Relaxed point defects in PtIr3Pb4O14 (C2/m)

Each is one defect in a periodic cell, named by the atoms that it adds and removes. Nearby atoms may have rearranged, and its site needn't be the most stable one. Unless it was free, the lattice is the bulk crystal's, which may come from another functional.

One O vacancy (Ir12O55Pb16Pt4), relaxed in r2SCAN:
87
Lattice="10.4047 0 -0.0382 -5.0129 -10.1967 5.2293 -20.8095 -20.3934 0.0764" pbc="T T T"
Pb -10.363 -15.268 0.039
Pt 5.202 -5.086 -0.008
Pb 7.869 -2.448 0.027
Pb -15.593 -20.376 0.062
Pt -10.385 -20.396 0.071
Pb -7.738 -12.823 0.061
Pb -2.551 -12.726 0.055
Pt -10.377 -10.203 0.061
Pb 2.623 -2.607 0.06
Pb -5.074 -10.247 0.165
O 3.35 -4.979 0.735
O -12.231 -20.531 0.813
O -7.05 -15.178 0.773
O -1.829 -10.338 0.773
O -4.352 -13.955 1.235
O 0.831 -8.85 1.237
O 6.054 -3.722 1.174
O -19.945 -21.752 1.31
O -9.561 -19.062 1.344
O -14.8 -16.656 1.265
O -9.53 -11.548 1.274
O -1.258 -6.805 1.314
O -4.388 -6.454 1.253
O -6.278 -11.744 1.421
O -1.129 -3.495 1.433
O -16.763 -21.942 1.544
O -16.732 -18.82 1.501
O -11.508 -16.861 1.496
O -11.522 -13.687 1.483
O -6.33 -8.631 1.457
O 1.422 -6.412 1.784
O -14.125 -21.74 1.934
O -14.091 -19.046 1.901
O -8.906 -16.631 1.871
O -8.932 -13.945 1.906
O -3.703 -11.567 1.887
O -3.711 -8.858 1.903
O 1.471 -3.739 1.862
Ir -10.321 -17.803 2.636
Ir -7.696 -15.283 2.634
Ir -5.088 -12.763 2.644
Ir 0.118 -12.73 2.629
Ir -2.483 -10.203 2.642
Pb 2.68 -10.181 2.607
Ir 5.289 -7.667 2.612
Ir 0.055 -7.634 2.572
Pb -2.544 -5.157 2.55
Ir 2.684 -5.097 2.586
Ir -15.49 -22.959 2.681
Ir -10.303 -22.946 2.657
Ir -12.877 -20.397 2.673
Ir -15.482 -17.856 2.655
Pb -2.483 -15.269 2.668
Pb -17.977 -20.439 2.802
O -16.895 -26.849 3.392
O -11.675 -21.747 3.441
O -11.608 -19.06 3.412
O -6.456 -16.638 3.375
O -6.504 -13.93 3.405
O -1.261 -11.528 3.404
O -1.261 -8.858 3.38
O -16.875 -24.169 3.452
O -14.247 -23.921 3.836
O -3.85 -16.891 3.795
O -3.879 -13.726 3.833
O 1.355 -11.797 3.818
O 1.311 -8.535 3.773
O -14.286 -27.095 3.861
O -9.056 -22.058 3.855
O -21.51 -26.819 4.029
O -11.036 -24.135 4.032
O -5.799 -19.029 4.047
O -0.626 -13.933 4
O -5.805 -11.552 4.021
O 4.557 -8.84 4.019
O -16.215 -21.766 4.079
O -11.067 -16.637 4.06
O -18.779 -25.576 4.522
O -13.536 -20.278 4.536
O -8.355 -15.402 4.507
O -3.143 -10.088 4.505
Pb -7.794 -17.809 5.058
Pb -18.064 -27.923 5.228
Pb -12.837 -17.953 5.225
Pb -5.062 -15.361 5.213
Pb -23.257 -28.146 5.283
Pt -20.63 -25.492 5.275
